Relaxed structures from a DFT study of the reaction N-Hf(C5H5)(NMe2)2* + NH3 → N-Hf(C5H5)(NH2)(NMe2)* + HNMe2 (co-reactant's ligand exchange; following N-H* + HfCp(NMe2)3 → N-Hf(C5H5)(NMe2)2* + HNMe2; the grafted Hf is bonded to one NH of the surface) on β-Si3N4(0001) with 6.0 NH2 and 6.0 NH per nm²

They can include metastable forms and reference structures, such as a clean host or a free molecule. Learned potentials proposed many of the starting structures, and made any amorphous part.

A slab (C7H57HfN71Si45), relaxed in r2SCAN+rVV10 with the first 60 atoms held:
181
Lattice="13.1581 0 0 -6.5791 11.3953 0 0 0 27.5" pbc="T T F"
H 10.907 0.976 6
H 6.859 1.361 6
H 1.971 1.461 6
H 4.328 4.775 6
H 0.28 5.159 6
H 8.55 5.26 6
H -2.251 8.573 6
H 6.859 8.958 6
H 1.971 9.058 6
H 4.546 1.866 6.36
H -0.657 2.727 6.36
H 9.269 3.005 6.359
H -2.033 5.664 6.36
H 5.922 6.525 6.36
H 2.689 6.803 6.359
H 4.546 9.463 6.36
H -0.657 10.323 6.36
H -3.89 10.602 6.359
N 8.772 0 7.197
Si 10.487 0.212 7.197
Si 7.731 1.379 7.197
Si 1.52 2.207 7.197
N -0.203 2.392 7.197
N 4.609 2.426 7.197
N 8.752 2.779 7.197
N 2.193 3.798 7.197
Si 3.908 4.011 7.197
Si 1.152 5.177 7.197
Si 8.099 6.006 7.197
N -1.97 6.225 7.197
N 6.376 6.191 7.197
N 2.173 6.577 7.197
N -4.386 7.597 7.197
Si -2.672 7.809 7.197
Si 7.731 8.975 7.197
Si 1.52 9.804 7.197
N -0.203 9.989 7.197
N 4.609 10.023 7.197
N -4.406 10.375 7.197
N 4.386 0 8.649
N 10.985 1.02 8.649
N 1.97 1.372 8.649
N 6.783 1.406 8.649
Si 5.059 1.591 8.649
Si -1.152 2.42 8.649
Si 9.251 3.586 8.649
N -2.193 3.799 8.649
N 4.406 4.818 8.649
N 0.203 5.205 8.649
N 8.549 5.171 8.649
Si -1.52 5.389 8.649
Si 5.427 6.218 8.649
Si 2.672 7.384 8.649
N 4.386 7.597 8.649
N -2.173 8.617 8.649
N 1.97 8.969 8.649
N 6.782 9.003 8.649
Si 5.059 9.188 8.649
Si -1.152 10.017 8.649
Si -3.908 11.183 8.649
Si 10.493 0.199 10.102
Si 7.739 1.386 10.101
Si 1.505 2.208 10.103
N -0.22 2.393 10.095
N 4.617 2.412 10.095
N 8.76 2.79 10.092
N 2.193 3.799 10.133
Si 3.915 3.998 10.102
Si 1.161 5.19 10.101
Si 8.085 6.009 10.099
N -1.961 6.211 10.095
N 6.36 6.19 10.094
N 2.182 6.591 10.095
N -4.385 7.598 10.129
Si -2.664 7.798 10.101
Si 7.738 8.987 10.102
Si 1.506 9.801 10.109
N -0.219 9.988 10.093
N 4.618 10.009 10.096
N -4.4 10.389 10.094
N 2.195 11.392 10.129
Si 9.244 3.605 11.547
N 4.382 0 11.643
N 10.991 1.001 11.556
N 1.948 1.374 11.557
N 6.797 1.418 11.553
Si 5.079 1.583 11.555
Si -1.165 2.406 11.556
N 4.413 4.798 11.558
N 0.218 5.22 11.557
N 8.535 5.179 11.552
Si -1.504 5.385 11.555
Si 5.416 6.206 11.555
Si 2.667 7.405 11.556
N -2.168 8.599 11.555
N 1.943 8.972 11.569
N 6.796 9.012 11.558
Si 5.076 9.185 11.558
Si -1.164 10.008 11.553
Si -3.913 11.197 11.556
N 10.964 3.798 11.652
N 4.387 7.597 11.652
N -0.156 2.433 12.94
N 4.573 2.445 12.94
N 8.731 2.735 12.925
N -2.02 6.249 12.936
N 6.422 6.217 12.937
N 2.198 6.502 12.937
N -0.164 10.035 12.931
N 4.572 10.058 12.938
N -4.408 10.321 12.938
Si 10.47 0.227 13.024
Si 7.717 1.359 13.024
Si 1.539 2.202 13.023
Si 3.906 4.012 13.018
Si 1.151 5.15 13.014
Si 8.117 6.008 13.014
Si -2.681 7.825 13.017
Si 7.722 8.959 13.024
Si 1.527 9.805 13.052
N 8.772 0.002 13.175
N 2.2 3.79 13.188
N -4.384 7.595 13.185
H 4.18 1.811 13.634
H 9.436 2.8 13.649
H -0.465 3.159 13.589
H -2.433 5.615 13.618
H 2.984 6.417 13.583
H 6.091 6.906 13.612
H -3.657 10.288 13.627
H -0.518 10.697 13.62
H 4.23 9.434 13.665
H 1.79 7.944 14.259
N 6.771 1.284 14.449
N 2.093 1.369 14.433
N 4.355 4.912 14.43
N 0.136 5.083 14.414
N 8.662 5.17 14.432
N -2.224 8.722 14.421
N 6.731 8.866 14.435
N 10.963 1.013 14.477
H 11.843 1.508 14.487
H 5.339 5.131 14.518
H -0.528 5.834 14.535
H -1.24 8.924 14.529
N 1.941 8.934 14.468
H 1.759 0.426 14.571
H 8.262 4.258 14.602
H 6.053 9.586 14.637
H 6.11 2.002 14.694
H 10.272 1.427 15.083
H 7.191 0.805 15.239
H 2.017 1.911 15.283
H 3.995 4.518 15.29
H 0.612 4.862 15.278
H 8.627 5.736 15.27
H -2.641 8.406 15.285
H 7.219 8.58 15.272
H 2.486 6.213 15.798
H 4.481 10.896 15.9
Hf 2.378 9.314 16.434
H -0.549 9.699 16.509
H 5.689 0.025 16.646
N 4.212 10.154 16.552
C 2.405 6.795 16.703
H 0.207 7.107 16.916
N 1.137 10.87 16.976
H 4.998 9.919 17.14
C -0.287 10.603 17.067
H 4.533 7.093 17.259
C 1.208 7.279 17.288
H 7.544 1.544 17.385
C 3.488 7.263 17.475
C 8.075 0.648 17.746
H 9.148 0.832 17.677
H -0.612 10.459 18.11
C 1.556 8.044 18.428
C 2.967 8.039 18.538
H 7.816 0.536 18.812
H 0.869 8.555 19.086
H 3.543 8.556 19.291

A slab (C7H57HfN71Si45), relaxed in r2SCAN+rVV10 with the first 60 atoms held:
181
Lattice="13.1581 0 0 -6.5791 11.3953 0 0 0 27.5" pbc="T T F"
H 10.907 0.976 6
H 6.859 1.361 6
H 1.971 1.461 6
H 4.328 4.775 6
H 0.28 5.159 6
H 8.55 5.26 6
H -2.251 8.573 6
H 6.859 8.958 6
H 1.971 9.058 6
H 4.546 1.866 6.36
H -0.657 2.727 6.36
H 9.269 3.005 6.359
H -2.033 5.664 6.36
H 5.922 6.525 6.36
H 2.689 6.803 6.359
H 4.546 9.463 6.36
H -0.657 10.323 6.36
H -3.89 10.602 6.359
N 8.772 0 7.197
Si 10.487 0.212 7.197
Si 7.731 1.379 7.197
Si 1.52 2.207 7.197
N -0.203 2.392 7.197
N 4.609 2.426 7.197
N 8.752 2.779 7.197
N 2.193 3.798 7.197
Si 3.908 4.011 7.197
Si 1.152 5.177 7.197
Si 8.099 6.006 7.197
N -1.97 6.225 7.197
N 6.376 6.191 7.197
N 2.173 6.577 7.197
N -4.386 7.597 7.197
Si -2.672 7.809 7.197
Si 7.731 8.975 7.197
Si 1.52 9.804 7.197
N -0.203 9.989 7.197
N 4.609 10.023 7.197
N -4.406 10.375 7.197
N 4.386 0 8.649
N 10.985 1.02 8.649
N 1.97 1.372 8.649
N 6.783 1.406 8.649
Si 5.059 1.591 8.649
Si -1.152 2.42 8.649
Si 9.251 3.586 8.649
N -2.193 3.799 8.649
N 4.406 4.818 8.649
N 0.203 5.205 8.649
N 8.549 5.171 8.649
Si -1.52 5.389 8.649
Si 5.427 6.218 8.649
Si 2.672 7.384 8.649
N 4.386 7.597 8.649
N -2.173 8.617 8.649
N 1.97 8.969 8.649
N 6.782 9.003 8.649
Si 5.059 9.188 8.649
Si -1.152 10.017 8.649
Si -3.908 11.183 8.649
N 8.774 -0.001 10.132
Si 10.494 0.2 10.105
Si 7.74 1.39 10.102
Si 1.505 2.208 10.101
N -0.22 2.393 10.094
N 4.617 2.414 10.093
N 8.763 2.791 10.096
N 2.192 3.799 10.133
Si 3.914 3.998 10.101
Si 1.159 5.19 10.102
Si 8.086 6.005 10.103
N -1.963 6.211 10.094
N 6.361 6.188 10.095
N 2.181 6.59 10.095
N -4.386 7.596 10.132
Si -2.665 7.798 10.101
Si 7.738 8.987 10.101
Si 1.506 9.803 10.107
N -0.218 9.989 10.091
N 4.617 10.009 10.096
N -4.4 10.389 10.093
N 4.386 0.003 11.638
N 10.997 0.997 11.566
N 1.947 1.376 11.556
N 6.799 1.425 11.554
Si 5.081 1.587 11.554
Si -1.163 2.41 11.555
Si 9.245 3.599 11.56
N -2.194 3.799 11.65
N 4.412 4.797 11.557
N 0.215 5.225 11.558
N 8.528 5.173 11.559
Si -1.506 5.387 11.557
Si 5.416 6.203 11.555
Si 2.665 7.402 11.556
N 4.385 7.59 11.645
N -2.166 8.6 11.554
N 1.944 8.969 11.564
N 6.793 9.017 11.555
Si 5.072 9.176 11.555
Si -1.163 10.009 11.55
Si -3.909 11.201 11.551
N -0.156 2.443 12.935
N 4.556 2.447 12.932
N 8.758 2.717 12.942
N 6.419 6.221 12.94
N -2.024 6.25 12.94
N 2.189 6.512 12.941
N -0.164 10.034 12.928
N 4.546 10.025 12.938
N -4.397 10.323 12.931
Si 10.479 0.211 13.025
Si 7.72 1.356 13.026
Si 1.538 2.208 13.019
Si 3.899 4.018 13.017
Si 1.147 5.157 13.018
Si 8.114 6.01 13.02
Si -2.683 7.829 13.016
Si 7.727 8.967 13.014
Si 1.528 9.802 13.042
N 2.194 3.797 13.187
N -4.387 7.599 13.181
N 2.196 11.391 13.185
H 4.153 1.812 13.62
H 9.494 2.696 13.645
H -0.473 3.153 13.596
H -2.466 5.618 13.607
H 2.964 6.434 13.6
H 6.083 6.904 13.618
H 4.169 9.392 13.641
H -3.643 10.279 13.616
H -0.499 10.724 13.601
H 1.737 7.967 14.32
N 10.995 1.062 14.447
N 6.707 1.281 14.411
N 2.086 1.369 14.427
H 11.951 1.396 14.366
N 4.34 4.918 14.429
N 0.136 5.088 14.416
N 8.675 5.178 14.428
N -2.237 8.736 14.418
N 6.746 8.907 14.431
H 1.77 0.416 14.545
H -0.576 5.796 14.519
H -1.26 8.977 14.516
N 1.954 8.956 14.472
H 6.043 2.022 14.573
H 8.354 4.231 14.57
H 5.322 5.125 14.551
H 6.057 9.629 14.59
H 10.932 0.484 15.279
H 7.146 0.936 15.257
H 1.989 1.895 15.285
H 3.933 4.56 15.282
H 0.601 4.882 15.289
H 8.622 5.717 15.281
H -2.63 8.4 15.286
H 7.265 8.706 15.275
H 3.792 7.238 15.919
H 9.143 0.794 16.004
H -0.281 7.533 16.065
H 5.478 7.635 16.167
Hf 2.145 9.536 16.428
N 8.662 0.165 16.64
C 4.48 7.734 16.613
N 4.113 9.124 16.808
C 0.161 8.042 16.907
H -0.989 9.946 17.002
H 6.059 9.79 17.279
H 8.223 0.72 17.36
C -0.211 9.311 17.402
H 1.774 6.638 17.54
H 4.474 7.168 17.561
C 1.252 7.573 17.679
C 5.035 9.804 17.686
H 4.737 10.846 17.817
C 0.641 9.619 18.492
C 1.543 8.548 18.666
H 5.086 9.337 18.684
H 0.615 10.524 19.08
H 2.33 8.489 19.403

A slab (C7H57HfN71Si45), relaxed in r2SCAN+rVV10 with the first 60 atoms held:
181
Lattice="13.1581 0 0 -6.5791 11.3953 0 0 0 27.5" pbc="T T F"
H 10.907 0.976 6
H 6.859 1.361 6
H 1.971 1.461 6
H 4.328 4.775 6
H 0.28 5.159 6
H 8.55 5.26 6
H -2.251 8.573 6
H 6.859 8.958 6
H 1.971 9.058 6
H 4.546 1.866 6.36
H -0.657 2.727 6.36
H 9.269 3.005 6.359
H -2.033 5.664 6.36
H 5.922 6.525 6.36
H 2.689 6.803 6.359
H 4.546 9.463 6.36
H -0.657 10.323 6.36
H -3.89 10.602 6.359
N 8.772 0 7.197
Si 10.487 0.212 7.197
Si 7.731 1.379 7.197
Si 1.52 2.207 7.197
N -0.203 2.392 7.197
N 4.609 2.426 7.197
N 8.752 2.779 7.197
N 2.193 3.798 7.197
Si 3.908 4.011 7.197
Si 1.152 5.177 7.197
Si 8.099 6.006 7.197
N -1.97 6.225 7.197
N 6.376 6.191 7.197
N 2.173 6.577 7.197
N -4.386 7.597 7.197
Si -2.672 7.809 7.197
Si 7.731 8.975 7.197
Si 1.52 9.804 7.197
N -0.203 9.989 7.197
N 4.609 10.023 7.197
N -4.406 10.375 7.197
N 4.386 0 8.649
N 10.985 1.02 8.649
N 1.97 1.372 8.649
N 6.783 1.406 8.649
Si 5.059 1.591 8.649
Si -1.152 2.42 8.649
Si 9.251 3.586 8.649
N -2.193 3.799 8.649
N 4.406 4.818 8.649
N 0.203 5.205 8.649
N 8.549 5.171 8.649
Si -1.52 5.389 8.649
Si 5.427 6.218 8.649
Si 2.672 7.384 8.649
N 4.386 7.597 8.649
N -2.173 8.617 8.649
N 1.97 8.969 8.649
N 6.782 9.003 8.649
Si 5.059 9.188 8.649
Si -1.152 10.017 8.649
Si -3.908 11.183 8.649
Si 10.492 0.2 10.102
Si 7.74 1.388 10.101
Si 1.505 2.208 10.102
N -0.22 2.392 10.096
N 4.616 2.413 10.094
N 8.762 2.791 10.094
N 2.192 3.799 10.132
Si 3.914 3.998 10.101
Si 1.159 5.189 10.102
Si 8.087 6.007 10.101
N -1.962 6.21 10.095
N 6.361 6.191 10.093
N 2.183 6.589 10.094
N -4.386 7.598 10.133
Si -2.664 7.797 10.102
Si 7.738 8.988 10.101
Si 1.505 9.801 10.108
N -0.219 9.988 10.092
N 4.617 10.008 10.096
N -4.4 10.389 10.094
N 2.194 11.392 10.129
N 6.796 1.421 11.55
N 4.382 0.003 11.64
N 10.992 0.998 11.557
N 1.951 1.377 11.557
Si 5.079 1.586 11.554
Si -1.163 2.405 11.56
Si 9.244 3.6 11.556
N 4.415 4.799 11.555
N 0.216 5.223 11.559
N 8.533 5.176 11.555
Si -1.506 5.383 11.556
Si 5.419 6.206 11.554
Si 2.669 7.401 11.553
N -2.166 8.599 11.557
N 1.94 8.966 11.567
N 6.796 9.018 11.558
Si 5.075 9.184 11.557
Si -1.166 10.01 11.551
Si -3.913 11.201 11.553
N 10.964 3.795 11.652
N 4.389 7.596 11.651
N -0.155 2.42 12.941
N 4.576 2.45 12.939
N 8.74 2.73 12.938
N -2.025 6.247 12.938
N 6.425 6.221 12.936
N 2.209 6.5 12.937
N -0.17 10.041 12.93
N 4.554 10.047 12.941
N -4.401 10.323 12.937
Si 10.466 0.227 13.02
Si 7.718 1.361 13.019
Si 1.54 2.206 13.023
Si 3.905 4.015 13.015
Si 1.149 5.152 13.018
Si 8.12 6.007 13.02
Si -2.679 7.825 13.021
Si 7.729 8.96 13.017
Si 1.521 9.808 13.042
N 8.767 0 13.167
N 2.201 3.794 13.183
N -4.384 7.597 13.188
H 4.181 1.817 13.633
H 9.492 2.69 13.624
H -0.496 3.089 13.631
H -2.455 5.614 13.613
H 3.004 6.38 13.569
H 6.093 6.908 13.611
H 4.149 9.416 13.63
H -3.643 10.278 13.616
H -0.505 10.738 13.596
H 1.914 7.929 14.182
N 10.901 1.127 14.424
N 6.744 1.255 14.43
N 2.102 1.374 14.431
N 4.348 4.926 14.423
N 0.141 5.105 14.421
N 8.676 5.176 14.429
N -2.227 8.727 14.422
N 1.944 8.925 14.448
N 6.718 8.899 14.419
H 5.334 5.11 14.546
H -0.551 5.841 14.469
H -1.262 9.006 14.523
H 6.064 9.662 14.533
H 1.789 0.423 14.56
H 11.87 1.344 14.601
H 8.361 4.226 14.567
H 6.1 1.985 14.686
H 7.17 0.783 15.218
H 10.384 0.913 15.263
H 2.021 1.908 15.286
H 3.937 4.57 15.276
H 0.66 5.059 15.288
H 8.619 5.714 15.282
H -2.651 8.453 15.296
H 7.199 8.693 15.284
H 4.588 7.571 15.561
H -0.363 7.626 16.166
C 4.188 7.89 16.512
Hf 1.936 8.997 16.476
H 4.914 9.994 16.677
H 8.467 1.523 16.927
N 0.348 7.789 16.871
N 1.309 10.881 17.042
H 6.142 0.698 17.076
C 4.354 9.172 17.101
H 9.791 0.378 17.194
H 3.054 6.109 17.205
H -0.726 10.347 17.151
C 8.746 0.586 17.433
C 3.388 7.12 17.382
C -0.057 11.142 17.478
H 0.178 7.167 17.647
C 3.67 9.178 18.341
H 8.691 0.78 18.517
C 3.062 7.916 18.509
H -0.12 11.212 18.575
H 3.601 10.011 19.024
H 2.446 7.615 19.344

A slab (C7H57HfN71Si45), relaxed in r2SCAN+rVV10 with the first 60 atoms held:
181
Lattice="13.1581 0 0 -6.5791 11.3953 0 0 0 27.5" pbc="T T F"
H 10.907 0.976 6
H 6.859 1.361 6
H 1.971 1.461 6
H 4.328 4.775 6
H 0.28 5.159 6
H 8.55 5.26 6
H -2.251 8.573 6
H 6.859 8.958 6
H 1.971 9.058 6
H 4.546 1.866 6.36
H -0.657 2.727 6.36
H 9.268 3.005 6.359
H -2.033 5.664 6.36
H 5.922 6.525 6.36
H 2.69 6.803 6.359
H 4.546 9.463 6.36
H -0.657 10.323 6.36
H -3.89 10.602 6.359
N 8.772 0 7.197
Si 10.487 0.212 7.197
Si 7.731 1.378 7.197
Si 1.52 2.207 7.197
N -0.203 2.392 7.197
N 4.609 2.426 7.197
N 8.752 2.779 7.197
N 2.193 3.798 7.197
Si 3.908 4.011 7.197
Si 1.152 5.177 7.197
Si 8.099 6.006 7.197
N -1.97 6.225 7.197
N 6.376 6.19 7.197
N 2.173 6.577 7.197
N -4.386 7.597 7.197
Si -2.672 7.809 7.197
Si 7.731 8.975 7.197
Si 1.52 9.804 7.197
N -0.203 9.989 7.197
N 4.609 10.023 7.197
N -4.406 10.375 7.197
N 4.386 0 8.649
N 10.985 1.02 8.649
N 1.97 1.372 8.649
N 6.782 1.406 8.649
Si 5.059 1.591 8.649
Si -1.152 2.42 8.649
Si 9.251 3.586 8.649
N -2.193 3.798 8.649
N 4.406 4.818 8.649
N 0.203 5.205 8.649
N 8.549 5.171 8.649
Si -1.52 5.39 8.649
Si 5.427 6.218 8.649
Si 2.672 7.384 8.649
N 4.386 7.597 8.649
N -2.173 8.617 8.649
N 1.97 8.969 8.649
N 6.782 9.003 8.649
Si 5.059 9.188 8.649
Si -1.152 10.017 8.649
Si -3.908 11.183 8.649
Si 10.493 0.2 10.103
Si 7.739 1.386 10.101
Si 1.505 2.208 10.103
N -0.22 2.393 10.096
N 4.616 2.412 10.095
N 8.76 2.79 10.092
N 2.193 3.799 10.133
Si 3.915 3.997 10.102
Si 1.16 5.19 10.101
Si 8.085 6.009 10.099
N -1.961 6.211 10.095
N 6.36 6.19 10.094
N 2.182 6.591 10.096
N -4.386 7.598 10.13
Si -2.665 7.798 10.101
Si 7.737 8.987 10.103
Si 1.506 9.801 10.11
N -0.219 9.988 10.093
N 4.618 10.009 10.097
N -4.401 10.389 10.094
N 2.194 11.393 10.129
Si 9.244 3.605 11.547
N 4.382 0 11.643
N 10.991 1 11.557
N 1.948 1.374 11.558
N 6.797 1.418 11.553
Si 5.079 1.583 11.555
Si -1.165 2.405 11.557
N 4.413 4.798 11.559
N 0.218 5.22 11.557
N 8.535 5.18 11.552
Si -1.504 5.385 11.556
Si 5.416 6.206 11.555
Si 2.667 7.405 11.557
N -2.168 8.599 11.555
N 1.943 8.972 11.57
N 6.796 9.012 11.558
Si 5.076 9.185 11.559
Si -1.164 10.008 11.553
Si -3.914 11.197 11.556
N 10.964 3.798 11.653
N 4.387 7.597 11.652
N -0.156 2.433 12.941
N 4.572 2.444 12.94
N 8.73 2.736 12.925
N -2.02 6.249 12.937
N 6.421 6.217 12.938
N 2.198 6.502 12.937
N -0.165 10.035 12.932
N 4.571 10.057 12.938
N -4.408 10.321 12.939
Si 10.469 0.226 13.025
Si 7.717 1.359 13.024
Si 1.539 2.202 13.023
Si 3.906 4.012 13.018
Si 1.152 5.15 13.015
Si 8.116 6.008 13.015
Si -2.682 7.824 13.017
Si 7.721 8.959 13.024
Si 1.527 9.805 13.053
N 8.771 0.002 13.175
N 2.2 3.79 13.188
N -4.385 7.595 13.185
H 4.178 1.81 13.633
H -0.465 3.158 13.591
H -2.434 5.615 13.618
H 2.983 6.418 13.584
H 6.09 6.907 13.613
H -3.657 10.288 13.627
H -0.518 10.698 13.62
H 9.432 2.804 13.652
H 4.229 9.433 13.665
H 1.791 7.945 14.261
N 6.77 1.285 14.449
N 2.093 1.369 14.433
N 4.356 4.909 14.431
N 0.137 5.084 14.415
N 8.661 5.17 14.433
N -2.225 8.722 14.421
N 6.73 8.867 14.435
N 10.964 1.008 14.479
H 11.845 1.501 14.488
H 5.34 5.13 14.516
H -0.529 5.835 14.533
H -1.24 8.925 14.529
N 1.94 8.935 14.47
H 1.759 0.426 14.571
H 8.258 4.259 14.605
H 6.054 9.589 14.636
H 6.108 2.002 14.693
H 10.274 1.431 15.081
H 7.186 0.802 15.238
H 2.015 1.91 15.284
H 4.003 4.508 15.29
H 0.617 4.872 15.279
H 8.627 5.737 15.27
H -2.641 8.406 15.286
H 7.217 8.582 15.273
H 2.544 6.219 15.814
H 4.467 10.895 15.914
Hf 2.36 9.318 16.439
H -0.569 9.695 16.513
H 5.667 0.023 16.621
N 4.192 10.16 16.571
C 2.418 6.801 16.714
H 0.21 7.077 16.845
N 1.114 10.874 16.971
C -0.31 10.608 17.058
H 4.972 9.931 17.169
H 4.518 7.135 17.349
C 1.192 7.266 17.253
H 7.52 1.551 17.37
C 3.464 7.288 17.525
C 8.049 0.656 17.737
H 9.122 0.839 17.672
H -0.641 10.48 18.102
C 1.486 8.038 18.403
C 2.891 8.057 18.566
H 7.785 0.55 18.802
H 0.767 8.538 19.034
H 3.43 8.584 19.339

A slab (C7H57HfN71Si45), relaxed in r2SCAN+rVV10 with the first 60 atoms held:
181
Lattice="13.1581 0 0 -6.5791 11.3953 0 0 0 27.5" pbc="T T F"
H 10.907 0.976 6
H 6.859 1.361 6
H 1.971 1.461 6
H 4.328 4.775 6
H 0.28 5.159 6
H 8.55 5.26 6
H -2.251 8.573 6
H 6.859 8.958 6
H 1.971 9.058 6
H 4.546 1.866 6.36
H -0.657 2.727 6.36
H 9.268 3.005 6.359
H -2.033 5.664 6.36
H 5.922 6.525 6.36
H 2.69 6.803 6.359
H 4.546 9.463 6.36
H -0.657 10.323 6.36
H -3.89 10.602 6.359
N 8.772 0 7.197
Si 10.487 0.212 7.197
Si 7.731 1.378 7.197
Si 1.52 2.207 7.197
N -0.203 2.392 7.197
N 4.609 2.426 7.197
N 8.752 2.779 7.197
N 2.193 3.798 7.197
Si 3.908 4.011 7.197
Si 1.152 5.177 7.197
Si 8.099 6.006 7.197
N -1.97 6.225 7.197
N 6.376 6.19 7.197
N 2.173 6.577 7.197
N -4.386 7.597 7.197
Si -2.672 7.809 7.197
Si 7.731 8.975 7.197
Si 1.52 9.804 7.197
N -0.203 9.989 7.197
N 4.609 10.023 7.197
N -4.406 10.375 7.197
N 4.386 0 8.649
N 10.985 1.02 8.649
N 1.97 1.372 8.649
N 6.782 1.406 8.649
Si 5.059 1.591 8.649
Si -1.152 2.42 8.649
Si 9.251 3.586 8.649
N -2.193 3.798 8.649
N 4.406 4.818 8.649
N 0.203 5.205 8.649
N 8.549 5.171 8.649
Si -1.52 5.39 8.649
Si 5.427 6.218 8.649
Si 2.672 7.384 8.649
N 4.386 7.597 8.649
N -2.173 8.617 8.649
N 1.97 8.969 8.649
N 6.782 9.003 8.649
Si 5.059 9.188 8.649
Si -1.152 10.017 8.649
Si -3.908 11.183 8.649
Si 10.492 0.2 10.101
Si 7.738 1.387 10.102
Si 1.506 2.208 10.103
N -0.219 2.391 10.095
N 4.616 2.413 10.095
N 8.761 2.788 10.092
N 2.192 3.799 10.131
Si 3.913 3.998 10.101
Si 1.159 5.19 10.103
Si 8.085 6.007 10.1
N -1.963 6.21 10.095
N 6.359 6.192 10.095
N 2.181 6.593 10.098
N -4.386 7.598 10.13
Si -2.664 7.796 10.099
Si 7.738 8.988 10.099
Si 1.506 9.801 10.112
N -0.219 9.988 10.095
N 4.616 10.009 10.096
N -4.4 10.389 10.094
N 2.193 11.392 10.132
N 4.384 0.002 11.645
N 10.992 0.999 11.555
N 1.952 1.376 11.558
N 6.795 1.42 11.553
Si 5.077 1.588 11.556
Si -1.162 2.405 11.558
Si 9.245 3.598 11.551
N 10.965 3.794 11.647
N 4.409 4.802 11.555
N 0.217 5.22 11.558
N 8.531 5.171 11.551
Si -1.505 5.379 11.554
Si 5.414 6.207 11.556
Si 2.665 7.405 11.561
N -2.164 8.597 11.552
N 1.942 8.973 11.578
N 6.793 9.016 11.553
Si 5.073 9.187 11.559
Si -1.164 10.008 11.554
Si -3.912 11.199 11.555
N 4.385 7.6 11.656
N -0.154 2.421 12.94
N 4.574 2.456 12.94
N 8.741 2.733 12.934
N -2.021 6.239 12.936
N 6.42 6.21 12.937
N 2.193 6.512 12.945
N -0.169 10.038 12.94
N 4.555 10.054 12.947
N -4.401 10.314 12.934
Si 10.462 0.237 13.017
Si 7.717 1.368 13.022
Si 1.541 2.208 13.022
Si 3.902 4.022 13.018
Si 1.146 5.157 13.021
Si 8.113 5.995 13.015
Si -2.686 7.811 13.004
Si 7.735 8.947 13.005
Si 1.524 9.808 13.061
N 8.766 0.005 13.178
N 2.197 3.797 13.184
N 8.773 7.582 13.167
H 4.178 1.824 13.634
H 9.496 2.694 13.618
H -0.492 3.098 13.624
H -2.451 5.607 13.611
H 2.975 6.416 13.596
H 6.089 6.893 13.619
H 4.128 9.418 13.618
H -3.641 10.262 13.613
H -0.507 10.734 13.604
H 1.867 7.963 14.303
N 10.889 1.159 14.411
N 6.745 1.285 14.439
N 2.102 1.373 14.429
N 4.337 4.933 14.427
N 0.143 5.101 14.429
N 8.673 5.172 14.429
N -2.241 8.726 14.395
N 6.725 8.872 14.404
H -1.265 8.981 14.443
H -0.536 5.848 14.501
N 1.953 8.968 14.498
H 6.061 9.628 14.473
H 1.791 0.421 14.556
H 11.854 1.389 14.595
H 8.354 4.225 14.574
H 5.321 5.115 14.569
H 6.105 2.029 14.665
H 7.19 0.87 15.249
H 10.361 0.969 15.249
H 2.021 1.905 15.284
H 3.89 4.618 15.277
H 0.681 5.029 15.284
H 8.61 5.718 15.277
H -2.593 8.386 15.279
H 7.221 8.748 15.277
H 4.859 10.379 15.706
H -0.485 9.348 16.154
H -1.084 11.002 16.173
H 4.832 7.739 16.262
Hf 2.117 9.201 16.533
C 4.493 9.912 16.606
H 0.331 7.175 16.772
C -0.516 10.262 16.755
C 4.474 8.53 16.907
N 1.232 7.46 17.137
N 0.833 10.712 17.063
H 6.809 1.298 17.476
H 10.345 0.279 17.743
H -1.082 10.024 17.669
C 3.894 10.604 17.681
C 7.363 0.464 17.936
H 1.495 6.812 17.864
H 8.362 0.825 18.176
C 3.869 8.379 18.179
H 3.693 7.442 18.686
C 3.511 9.657 18.657
H 6.85 0.231 18.882
H 3.002 9.871 19.586
